Relaxed structures from a DFT study of these cases:
- (dimethylamino)trimethylsilane adsorbed on bare Cu(100)
- the reaction SiMe3(NMe2) → C5H14NSi* + H* (by C-H scission; SiMe3(NMe2) = (dimethylamino)trimethylsilane) on bare Cu(100)
- the reaction SiMe3(NMe2) → SiMe3* + NMe2* (SiMe3(NMe2) = (dimethylamino)trimethylsilane) on bare Cu(100)

They can include metastable forms and reference structures, such as a clean host or a free molecule. Learned potentials proposed many of the starting structures, and made any amorphous part.

A slab (C5Cu64H15NSi), relaxed in r2SCAN+rVV10 with the first 32 atoms held:
86
Lattice="10.07 0 0 0 10.07 0 0 0 25" pbc="T T F"
Cu 1.259 1.259 6
Cu 3.776 1.259 6
Cu 6.294 1.259 6
Cu 8.811 1.259 6
Cu 1.259 3.776 6
Cu 3.776 3.776 6
Cu 6.294 3.776 6
Cu 8.811 3.776 6
Cu 1.259 6.294 6
Cu 3.776 6.294 6
Cu 6.294 6.294 6
Cu 8.811 6.294 6
Cu 1.259 8.811 6
Cu 3.776 8.811 6
Cu 6.294 8.811 6
Cu 8.811 8.811 6
Cu 0 0 7.78
Cu 2.518 0 7.78
Cu 5.035 0 7.78
Cu 7.552 0 7.78
Cu 0 2.518 7.78
Cu 2.518 2.518 7.78
Cu 5.035 2.518 7.78
Cu 7.552 2.518 7.78
Cu 0 5.035 7.78
Cu 2.518 5.035 7.78
Cu 5.035 5.035 7.78
Cu 7.552 5.035 7.78
Cu 0 7.552 7.78
Cu 2.518 7.552 7.78
Cu 5.035 7.552 7.78
Cu 7.552 7.552 7.78
Cu 1.254 1.253 9.572
Cu 3.774 1.26 9.564
Cu 6.296 1.262 9.567
Cu 8.814 1.253 9.571
Cu 1.261 3.774 9.565
Cu 3.797 3.797 9.609
Cu 6.271 3.797 9.611
Cu 8.808 3.771 9.565
Cu 1.263 6.296 9.568
Cu 3.797 6.272 9.612
Cu 6.272 6.273 9.61
Cu 8.81 6.3 9.563
Cu 1.255 8.814 9.572
Cu 3.773 8.808 9.567
Cu 6.298 8.81 9.565
Cu 8.817 8.818 9.572
Cu 0 -0.001 11.319
Cu 5.035 0.002 11.3
Cu 7.548 0.002 11.311
Cu 2.514 2.506 11.286
Cu 5.036 2.489 11.303
Cu 7.556 2.51 11.296
Cu 10.068 2.519 11.304
Cu 2.488 5.038 11.305
Cu 7.587 5.039 11.29
Cu 10.066 5.037 11.293
Cu 0.002 7.549 11.31
Cu 2.513 7.557 11.3
Cu 5.037 7.589 11.294
Cu 7.564 7.562 11.291
Cu 2.52 10.066 11.309
Cu 5.012 5.016 11.564
H 2.042 4.146 13.43
H 4.524 2.12 13.539
H 7.329 5.479 13.508
H 5.769 7.247 13.482
H 6.831 3.805 13.827
N 5.249 5.219 13.798
H 4.068 6.981 13.909
C 6.646 4.846 14.096
C 5.089 6.654 14.112
H 2.142 5.687 14.294
C 2.352 4.618 14.373
C 4.518 2.432 14.592
Si 4.12 4.236 14.805
H 5.483 2.159 15.025
H 3.748 1.833 15.087
H 1.701 4.211 15.153
H 6.896 5 15.155
H 5.34 6.872 15.159
C 4.371 4.692 16.607
H 4.018 5.699 16.836
H 5.411 4.615 16.932
H 3.79 3.998 17.222

A slab (C5Cu64H15NSi), relaxed in r2SCAN+rVV10 with the first 32 atoms held:
86
Lattice="10.07 0 0 0 10.07 0 0 0 25" pbc="T T F"
Cu 1.259 1.259 6
Cu 3.776 1.259 6
Cu 6.294 1.259 6
Cu 8.811 1.259 6
Cu 1.259 3.776 6
Cu 3.776 3.776 6
Cu 6.294 3.776 6
Cu 8.811 3.776 6
Cu 1.259 6.294 6
Cu 3.776 6.294 6
Cu 6.294 6.294 6
Cu 8.811 6.294 6
Cu 1.259 8.811 6
Cu 3.776 8.811 6
Cu 6.294 8.811 6
Cu 8.811 8.811 6
Cu 0 0 7.78
Cu 2.518 0 7.78
Cu 5.035 0 7.78
Cu 7.552 0 7.78
Cu 0 2.518 7.78
Cu 2.518 2.518 7.78
Cu 5.035 2.518 7.78
Cu 7.552 2.518 7.78
Cu 0 5.035 7.78
Cu 2.518 5.035 7.78
Cu 5.035 5.035 7.78
Cu 7.552 5.035 7.78
Cu 0 7.552 7.78
Cu 2.518 7.552 7.78
Cu 5.035 7.552 7.78
Cu 7.552 7.552 7.78
Cu 1.28 1.279 9.608
Cu 3.755 1.28 9.611
Cu 6.291 1.254 9.566
Cu 8.813 1.257 9.564
Cu 1.281 3.754 9.61
Cu 3.757 3.755 9.611
Cu 6.294 3.781 9.565
Cu 8.816 3.779 9.567
Cu 1.255 6.29 9.565
Cu 3.782 6.292 9.564
Cu 6.3 6.3 9.572
Cu 8.805 6.296 9.571
Cu 1.255 8.813 9.565
Cu 3.779 8.815 9.567
Cu 6.296 8.807 9.572
Cu 8.805 8.806 9.572
Cu 7.548 0.004 11.309
Cu 5.073 2.519 11.293
Cu 7.556 2.518 11.299
Cu 10.043 2.518 11.303
Cu 5.047 5.046 11.292
Cu 7.555 5.031 11.311
Cu 10.064 5.039 11.296
Cu 2.521 5.07 11.291
Cu 0.001 7.549 11.304
Cu 2.518 7.551 11.295
Cu 5.03 7.554 11.311
Cu 7.551 7.553 11.319
Cu 2.52 10.041 11.303
Cu 5.037 10.064 11.299
Cu 10.059 10.066 11.286
Cu 2.499 2.495 11.562
H 1.48 9.665 13.439
H 9.654 2.21 13.534
H 4.777 3.106 13.473
H 3.107 4.78 13.486
N 2.719 2.723 13.798
H 1.411 4.394 13.843
H 4.398 1.426 13.903
C 4.141 2.467 14.106
C 2.443 4.144 14.092
H 2.992 9.665 14.354
C 1.937 9.947 14.397
C 9.959 2.176 14.589
Si 1.664 1.668 14.812
H 9.742 3.152 15.028
H 9.311 1.439 15.074
H 2.636 4.389 15.145
H 4.38 2.705 15.151
H 1.462 9.329 15.166
C 2.129 1.908 16.612
H 3.112 1.495 16.847
H 2.115 2.953 16.928
H 1.4 1.376 17.23

A slab (C5Cu64H15NSi), relaxed in r2SCAN+rVV10 with the first 32 atoms held:
86
Lattice="10.07 0 0 0 10.07 0 0 0 25" pbc="T T F"
Cu 1.259 1.259 6
Cu 3.776 1.259 6
Cu 6.294 1.259 6
Cu 8.811 1.259 6
Cu 1.259 3.776 6
Cu 3.776 3.776 6
Cu 6.294 3.776 6
Cu 8.811 3.776 6
Cu 1.259 6.294 6
Cu 3.776 6.294 6
Cu 6.294 6.294 6
Cu 8.811 6.294 6
Cu 1.259 8.811 6
Cu 3.776 8.811 6
Cu 6.294 8.811 6
Cu 8.811 8.811 6
Cu 0 0 7.78
Cu 2.518 0 7.78
Cu 5.035 0 7.78
Cu 7.552 0 7.78
Cu 0 2.518 7.78
Cu 2.518 2.518 7.78
Cu 5.035 2.518 7.78
Cu 7.552 2.518 7.78
Cu 0 5.035 7.78
Cu 2.518 5.035 7.78
Cu 5.035 5.035 7.78
Cu 7.552 5.035 7.78
Cu 0 7.552 7.78
Cu 2.518 7.552 7.78
Cu 5.035 7.552 7.78
Cu 7.552 7.552 7.78
Cu 3.798 1.237 9.611
Cu 6.273 1.237 9.611
Cu 1.26 1.264 9.564
Cu 8.807 1.262 9.566
Cu 1.252 3.783 9.572
Cu 3.771 3.775 9.564
Cu 6.298 3.773 9.566
Cu 8.816 3.779 9.572
Cu 1.256 6.289 9.572
Cu 3.773 6.298 9.567
Cu 6.296 6.296 9.565
Cu 8.817 6.288 9.572
Cu 1.262 8.807 9.565
Cu 3.798 8.832 9.611
Cu 6.273 8.832 9.609
Cu 8.809 8.809 9.564
Cu -0.001 0.001 11.296
Cu 2.481 0.002 11.292
Cu 7.582 0.002 11.304
Cu 2.508 2.528 11.292
Cu 7.56 2.521 11.298
Cu 10.069 2.513 11.311
Cu 5.033 2.554 11.292
Cu 0 5.035 11.319
Cu 2.521 5.037 11.311
Cu 5.033 5.035 11.296
Cu 7.549 5.031 11.307
Cu 2.513 7.546 11.298
Cu 5.033 7.524 11.305
Cu 7.56 7.545 11.285
Cu 0.004 7.555 11.307
Cu 5.055 10.048 11.564
H 2.79 0.63 13.486
H 4.48 2.266 13.489
H 5.766 7.098 13.464
H 7.983 9.311 13.476
N 4.839 0.203 13.798
H 6.167 1.858 13.862
H 3.138 9.004 13.874
C 5.13 1.619 14.1
C 3.413 10.034 14.102
C 5.475 7.413 14.476
C 7.673 9.563 14.499
H 4.418 7.171 14.608
H 7.942 0.536 14.681
Si 5.877 9.197 14.809
H 3.177 0.181 15.153
H 4.929 1.862 15.153
H 6.047 6.788 15.169
H 8.279 8.943 15.168
C 5.516 9.543 16.617
H 5.735 0.502 16.907
H 4.483 9.323 16.894
H 6.156 8.896 17.224

A slab (C5Cu64H15NSi), relaxed in r2SCAN+rVV10 with the first 32 atoms held:
86
Lattice="10.07 0 0 0 10.07 0 0 0 25" pbc="T T F"
Cu 1.259 1.259 6
Cu 3.776 1.259 6
Cu 6.294 1.259 6
Cu 8.811 1.259 6
Cu 1.259 3.776 6
Cu 3.776 3.776 6
Cu 6.294 3.776 6
Cu 8.811 3.776 6
Cu 1.259 6.294 6
Cu 3.776 6.294 6
Cu 6.294 6.294 6
Cu 8.811 6.294 6
Cu 1.259 8.811 6
Cu 3.776 8.811 6
Cu 6.294 8.811 6
Cu 8.811 8.811 6
Cu 0 0 7.78
Cu 2.518 0 7.78
Cu 5.035 0 7.78
Cu 7.552 0 7.78
Cu 0 2.518 7.78
Cu 2.518 2.518 7.78
Cu 5.035 2.518 7.78
Cu 7.552 2.518 7.78
Cu 0 5.035 7.78
Cu 2.518 5.035 7.78
Cu 5.035 5.035 7.78
Cu 7.552 5.035 7.78
Cu 0 7.552 7.78
Cu 2.518 7.552 7.78
Cu 5.035 7.552 7.78
Cu 7.552 7.552 7.78
Cu 1.252 1.253 9.573
Cu 3.772 1.261 9.565
Cu 6.299 1.263 9.566
Cu 8.816 1.254 9.572
Cu 1.262 3.77 9.564
Cu 3.799 3.799 9.612
Cu 6.273 3.798 9.611
Cu 8.808 3.772 9.566
Cu 1.262 6.297 9.565
Cu 3.798 6.274 9.61
Cu 6.273 6.272 9.609
Cu 8.809 6.295 9.565
Cu 1.255 8.817 9.571
Cu 3.772 8.809 9.566
Cu 6.295 8.81 9.564
Cu 8.816 8.815 9.572
Cu 2.52 -0.001 11.311
Cu 5.034 0.001 11.298
Cu 7.548 0.002 11.309
Cu -0.001 2.52 11.312
Cu 2.509 2.507 11.293
Cu 5.033 2.483 11.293
Cu 7.561 2.512 11.299
Cu 0.001 5.031 11.295
Cu 2.483 5.035 11.291
Cu 7.584 5.027 11.3
Cu 0.003 7.548 11.304
Cu 2.512 7.56 11.296
Cu 5.034 7.585 11.303
Cu 7.554 7.562 11.286
Cu 10.068 10.067 11.32
Cu 5.06 5.064 11.565
H 4.655 2.77 13.498
H 2.837 4.274 13.511
H 7.855 6.635 13.519
H 4.884 7.987 13.544
N 4.851 4.858 13.797
H 3.068 6.008 13.818
H 6.293 3.304 13.923
C 5.233 3.469 14.123
C 3.411 5.01 14.093
H 7.957 4.962 14.065
C 7.61 5.961 14.349
C 5.079 7.726 14.594
Si 5.803 6.022 14.795
H 5.783 8.473 14.973
H 4.138 7.842 15.138
H 5.015 3.22 15.171
H 3.189 4.831 15.155
H 8.205 6.281 15.21
C 5.652 5.523 16.596
H 6.185 4.596 16.818
H 4.618 5.408 16.928
H 6.102 6.308 17.21

A slab (C5Cu64H15NSi), relaxed in r2SCAN+rVV10 with the first 32 atoms held:
86
Lattice="10.07 0 0 0 10.07 0 0 0 25" pbc="T T F"
Cu 1.259 1.259 6
Cu 3.776 1.259 6
Cu 6.294 1.259 6
Cu 8.811 1.259 6
Cu 1.259 3.776 6
Cu 3.776 3.776 6
Cu 6.294 3.776 6
Cu 8.811 3.776 6
Cu 1.259 6.294 6
Cu 3.776 6.294 6
Cu 6.294 6.294 6
Cu 8.811 6.294 6
Cu 1.259 8.811 6
Cu 3.776 8.811 6
Cu 6.294 8.811 6
Cu 8.811 8.811 6
Cu 0 0 7.78
Cu 2.518 0 7.78
Cu 5.035 0 7.78
Cu 7.552 0 7.78
Cu 0 2.518 7.78
Cu 2.518 2.518 7.78
Cu 5.035 2.518 7.78
Cu 7.552 2.518 7.78
Cu 0 5.035 7.78
Cu 2.518 5.035 7.78
Cu 5.035 5.035 7.78
Cu 7.552 5.035 7.78
Cu 0 7.552 7.78
Cu 2.518 7.552 7.78
Cu 5.035 7.552 7.78
Cu 7.552 7.552 7.78
Cu 1.262 1.254 9.564
Cu 3.799 1.28 9.61
Cu 6.273 1.281 9.61
Cu 8.809 1.257 9.565
Cu 1.261 3.782 9.563
Cu 3.798 3.756 9.61
Cu 6.273 3.755 9.612
Cu 8.806 3.779 9.567
Cu 1.253 6.301 9.572
Cu 3.772 6.294 9.566
Cu 6.297 6.291 9.566
Cu 8.816 6.296 9.572
Cu 1.256 8.805 9.571
Cu 3.774 8.815 9.566
Cu 6.296 8.814 9.564
Cu 8.816 8.806 9.572
Cu 0.002 0.003 11.306
Cu 0.002 2.519 11.292
Cu 2.482 2.521 11.291
Cu 7.582 2.52 11.305
Cu 2.507 5.046 11.292
Cu 7.557 5.04 11.299
Cu 10.068 5.031 11.31
Cu 5.034 5.073 11.294
Cu 7.55 7.549 11.308
Cu 0.001 7.552 11.319
Cu 2.523 7.556 11.313
Cu 5.035 7.556 11.298
Cu 5.034 10.043 11.304
Cu 2.513 10.063 11.295
Cu 7.557 10.06 11.286
Cu 5.057 2.503 11.562
H 8.001 1.654 13.431
H 2.741 2.98 13.493
H 4.33 4.731 13.486
H 5.508 9.667 13.51
H 3.215 1.303 13.834
N 4.816 2.695 13.803
H 6.024 4.437 13.923
C 3.411 2.344 14.093
C 4.997 4.126 14.12
C 7.699 2.068 14.403
H 7.928 3.136 14.396
C 5.522 9.961 14.57
Si 5.925 1.691 14.811
H 6.297 9.353 15.047
H 4.56 9.679 15.005
H 3.155 2.513 15.148
H 8.343 1.597 15.153
H 4.742 4.348 15.165
C 5.651 2.124 16.615
H 4.616 1.995 16.936
H 5.957 3.145 16.852
H 6.263 1.454 17.226

A slab (C5Cu64H15NSi), relaxed in r2SCAN+rVV10 with the first 32 atoms held:
86
Lattice="10.07 0 0 0 10.07 0 0 0 25" pbc="T T F"
Cu 1.259 1.259 6
Cu 3.776 1.259 6
Cu 6.294 1.259 6
Cu 8.811 1.259 6
Cu 1.259 3.776 6
Cu 3.776 3.776 6
Cu 6.294 3.776 6
Cu 8.811 3.776 6
Cu 1.259 6.294 6
Cu 3.776 6.294 6
Cu 6.294 6.294 6
Cu 8.811 6.294 6
Cu 1.259 8.811 6
Cu 3.776 8.811 6
Cu 6.294 8.811 6
Cu 8.811 8.811 6
Cu 0 0 7.78
Cu 2.518 0 7.78
Cu 5.035 0 7.78
Cu 7.552 0 7.78
Cu 0 2.518 7.78
Cu 2.518 2.518 7.78
Cu 5.035 2.518 7.78
Cu 7.552 2.518 7.78
Cu 0 5.035 7.78
Cu 2.518 5.035 7.78
Cu 5.035 5.035 7.78
Cu 7.552 5.035 7.78
Cu 0 7.552 7.78
Cu 2.518 7.552 7.78
Cu 5.035 7.552 7.78
Cu 7.552 7.552 7.78
Cu 1.26 1.255 9.565
Cu 3.797 1.281 9.611
Cu 6.272 1.281 9.611
Cu 8.807 1.256 9.566
Cu 1.262 3.781 9.566
Cu 3.798 3.756 9.612
Cu 6.273 3.756 9.609
Cu 8.81 3.779 9.564
Cu 1.256 6.298 9.572
Cu 3.774 6.289 9.567
Cu 6.297 6.291 9.565
Cu 8.817 6.298 9.573
Cu 1.252 8.805 9.572
Cu 3.77 8.813 9.563
Cu 6.299 8.814 9.565
Cu 8.817 8.808 9.571
Cu 10.069 0.005 11.311
Cu 2.48 2.516 11.294
Cu 7.581 2.516 11.303
Cu 10.067 2.517 11.299
Cu 0.004 5.032 11.309
Cu 2.514 5.041 11.3
Cu 7.562 5.039 11.287
Cu 5.032 5.063 11.305
Cu 0.001 7.553 11.319
Cu 2.522 7.552 11.31
Cu 5.034 7.554 11.293
Cu 7.55 7.556 11.305
Cu 5.032 10.034 11.29
Cu 2.507 10.06 11.292
Cu 7.56 10.066 11.296
Cu 5.054 2.541 11.564
H 5.95 5.494 13.449
H 4.543 0.232 13.495
H 2.811 1.83 13.479
H 7.964 3.016 13.518
H 6.226 0.688 13.83
N 4.849 2.303 13.798
H 3.115 3.525 13.908
C 5.188 0.896 14.092
C 3.418 2.496 14.11
H 4.429 5.41 14.348
C 5.496 5.183 14.4
C 7.656 2.991 14.573
Si 5.859 3.406 14.808
H 7.92 2.01 14.973
H 5.018 0.645 15.148
H 8.266 3.738 15.09
H 3.193 2.249 15.156
H 5.931 5.82 15.177
C 5.42 3.136 16.612
H 5.516 2.095 16.928
H 4.41 3.472 16.851
H 6.11 3.722 17.225

A slab (C5Cu64H15NSi), relaxed in r2SCAN+rVV10 with the first 32 atoms held:
86
Lattice="10.07 0 0 0 10.07 0 0 0 25" pbc="T T F"
Cu 1.259 1.259 6
Cu 3.776 1.259 6
Cu 6.294 1.259 6
Cu 8.811 1.259 6
Cu 1.259 3.776 6
Cu 3.776 3.776 6
Cu 6.294 3.776 6
Cu 8.811 3.776 6
Cu 1.259 6.294 6
Cu 3.776 6.294 6
Cu 6.294 6.294 6
Cu 8.811 6.294 6
Cu 1.259 8.811 6
Cu 3.776 8.811 6
Cu 6.294 8.811 6
Cu 8.811 8.811 6
Cu 0 0 7.78
Cu 2.518 0 7.78
Cu 5.035 0 7.78
Cu 7.552 0 7.78
Cu 0 2.518 7.78
Cu 2.518 2.518 7.78
Cu 5.035 2.518 7.78
Cu 7.552 2.518 7.78
Cu 0 5.035 7.78
Cu 2.518 5.035 7.78
Cu 5.035 5.035 7.78
Cu 7.552 5.035 7.78
Cu 0 7.552 7.78
Cu 2.518 7.552 7.78
Cu 5.035 7.552 7.78
Cu 7.552 7.552 7.78
Cu 8.8 6.298 9.509
Cu 8.835 1.235 9.582
Cu 1.279 1.27 9.601
Cu 3.735 1.259 9.632
Cu 6.292 1.254 9.553
Cu 3.756 3.749 9.596
Cu 1.268 3.765 9.612
Cu 6.307 3.796 9.582
Cu 8.81 3.78 9.555
Cu 1.252 6.296 9.551
Cu 3.783 6.298 9.553
Cu 6.299 6.297 9.569
Cu 1.243 8.807 9.578
Cu 3.756 8.839 9.585
Cu 6.311 8.794 9.583
Cu 8.829 8.821 9.589
Cu 7.561 0.001 11.304
Cu 5.078 2.516 11.281
Cu 7.555 2.513 11.295
Cu 10.023 2.541 11.274
Cu 5.037 5.044 11.289
Cu 7.569 5.046 11.346
Cu 2.514 5.081 11.278
Cu 10.054 5.054 11.324
Cu 2.521 7.523 11.285
Cu 10.043 7.499 11.323
Cu 5.032 7.551 11.297
Cu 5.053 10.065 11.291
Cu 7.561 7.541 11.352
Cu 2.486 10.029 11.424
Cu 0.018 10.056 11.398
Cu 2.538 2.558 11.52
H 8.801 6.278 12.003
C 1.383 9.934 13.149
H 0.359 0.25 13.357
H 4.868 0.611 13.493
H 1.382 8.904 13.529
H 1.123 4.238 13.627
N 2.446 2.585 13.67
H 0.322 2.665 13.743
H 3.503 4.408 13.82
H 4.522 2.967 13.879
C 1.188 3.243 14.082
C 3.567 3.384 14.204
C 4.25 0.287 14.342
Si 2.479 0.871 14.25
H 4.274 9.264 14.354
H 1.133 3.353 15.173
H 4.736 0.645 15.255
H 3.546 3.423 15.303
C 1.828 0.848 16.012
H 0.757 1.049 16.069
H 1.996 9.922 16.432
H 2.346 1.562 16.658

A slab (C5Cu64H15NSi), relaxed in r2SCAN+rVV10 with the first 32 atoms held:
86
Lattice="10.07 0 0 0 10.07 0 0 0 25" pbc="T T F"
Cu 1.259 1.259 6
Cu 3.776 1.259 6
Cu 6.294 1.259 6
Cu 8.811 1.259 6
Cu 1.259 3.776 6
Cu 3.776 3.776 6
Cu 6.294 3.776 6
Cu 8.811 3.776 6
Cu 1.259 6.294 6
Cu 3.776 6.294 6
Cu 6.294 6.294 6
Cu 8.811 6.294 6
Cu 1.259 8.811 6
Cu 3.776 8.811 6
Cu 6.294 8.811 6
Cu 8.811 8.811 6
Cu 0 0 7.78
Cu 2.518 0 7.78
Cu 5.035 0 7.78
Cu 7.552 0 7.78
Cu 0 2.518 7.78
Cu 2.518 2.518 7.78
Cu 5.035 2.518 7.78
Cu 7.552 2.518 7.78
Cu 0 5.035 7.78
Cu 2.518 5.035 7.78
Cu 5.035 5.035 7.78
Cu 7.552 5.035 7.78
Cu 0 7.552 7.78
Cu 2.518 7.552 7.78
Cu 5.035 7.552 7.78
Cu 7.552 7.552 7.78
Cu 8.814 3.778 9.542
Cu 1.269 1.29 9.604
Cu 3.778 1.271 9.587
Cu 6.283 1.295 9.618
Cu 8.8 1.266 9.571
Cu 1.274 3.759 9.595
Cu 3.778 3.757 9.588
Cu 6.268 3.752 9.596
Cu 1.244 6.293 9.564
Cu 3.783 6.291 9.554
Cu 6.322 6.271 9.581
Cu 8.805 6.288 9.581
Cu 1.251 8.816 9.558
Cu 3.775 8.816 9.561
Cu 6.303 8.809 9.557
Cu 8.812 8.81 9.567
Cu 7.558 0.001 11.298
Cu 10.06 0.006 11.3
Cu 10.039 2.519 11.328
Cu 0.004 5.043 11.311
Cu 2.508 5.088 11.272
Cu 5.051 5.07 11.277
Cu 5.036 7.545 11.291
Cu 7.552 7.55 11.3
Cu 0.002 7.56 11.305
Cu 2.52 7.555 11.292
Cu 2.494 10.03 11.278
Cu 5.059 10.017 11.279
Cu 2.477 2.537 11.445
Cu 7.574 2.553 11.376
Cu 7.588 4.984 11.373
Cu 5.038 2.496 11.473
N 3.733 2.491 12.985
H 3.596 0.386 13.237
H 3.848 4.586 13.293
Si 8.251 3.72 13.454
C 3.61 1.308 13.839
H 0.531 2.835 13.812
C 3.768 3.654 13.872
H 0.521 4.601 13.862
H 6.389 2.091 13.984
H 6.401 5.359 14.036
H 7.971 6.167 14.022
H 7.96 1.295 14.076
C 10.021 3.707 14.136
C 7.428 2.225 14.29
C 7.459 5.237 14.28
H 2.684 1.337 14.43
H 4.452 1.226 14.541
H 2.858 3.719 14.485
H 4.629 3.608 14.555
H 9.952 3.675 15.231
H 7.452 2.395 15.374
H 7.544 5.092 15.365

A slab (C5Cu64H15NSi), relaxed in r2SCAN+rVV10 with the first 32 atoms held:
86
Lattice="10.07 0 0 0 10.07 0 0 0 25" pbc="T T F"
Cu 1.259 1.259 6
Cu 3.776 1.259 6
Cu 6.294 1.259 6
Cu 8.811 1.259 6
Cu 1.259 3.776 6
Cu 3.776 3.776 6
Cu 6.294 3.776 6
Cu 8.811 3.776 6
Cu 1.259 6.294 6
Cu 3.776 6.294 6
Cu 6.294 6.294 6
Cu 8.811 6.294 6
Cu 1.259 8.811 6
Cu 3.776 8.811 6
Cu 6.294 8.811 6
Cu 8.811 8.811 6
Cu 0 0 7.78
Cu 2.518 0 7.78
Cu 5.035 0 7.78
Cu 7.552 0 7.78
Cu 0 2.518 7.78
Cu 2.518 2.518 7.78
Cu 5.035 2.518 7.78
Cu 7.552 2.518 7.78
Cu 0 5.035 7.78
Cu 2.518 5.035 7.78
Cu 5.035 5.035 7.78
Cu 7.552 5.035 7.78
Cu 0 7.552 7.78
Cu 2.518 7.552 7.78
Cu 5.035 7.552 7.78
Cu 7.552 7.552 7.78
Cu 1.28 1.279 9.608
Cu 3.756 1.28 9.612
Cu 6.291 1.255 9.566
Cu 8.812 1.257 9.563
Cu 1.28 3.754 9.61
Cu 3.756 3.754 9.612
Cu 6.293 3.781 9.565
Cu 8.815 3.779 9.566
Cu 1.254 6.29 9.565
Cu 3.782 6.292 9.563
Cu 6.3 6.301 9.572
Cu 8.805 6.297 9.571
Cu 1.256 8.813 9.564
Cu 3.779 8.815 9.567
Cu 6.297 8.807 9.572
Cu 8.805 8.806 9.572
Cu 7.549 0.004 11.309
Cu 5.073 2.519 11.294
Cu 7.556 2.518 11.3
Cu 10.042 2.518 11.302
Cu 5.045 5.046 11.292
Cu 7.553 5.031 11.311
Cu 10.062 5.039 11.295
Cu 2.52 5.07 11.291
Cu 0.002 7.549 11.304
Cu 2.519 7.55 11.293
Cu 5.03 7.554 11.311
Cu 7.552 7.553 11.32
Cu 2.521 10.04 11.302
Cu 5.039 10.064 11.3
Cu 10.059 10.067 11.285
Cu 2.498 2.493 11.565
H 1.45 9.641 13.442
H 4.753 3.156 13.479
H 3.053 4.792 13.506
H 9.658 2.228 13.554
N 2.704 2.726 13.798
H 1.358 4.367 13.823
H 4.412 1.47 13.917
C 4.13 2.505 14.113
C 2.39 4.139 14.093
H 3.017 9.674 14.262
C 1.96 9.93 14.371
C 9.96 2.141 14.608
Si 1.671 1.645 14.808
H 9.318 1.375 15.051
H 9.734 3.092 15.095
H 4.359 2.755 15.158
H 2.552 4.383 15.152
H 1.549 9.299 15.166
C 2.152 1.867 16.607
H 3.143 1.464 16.827
H 2.129 2.908 16.936
H 1.436 1.319 17.226
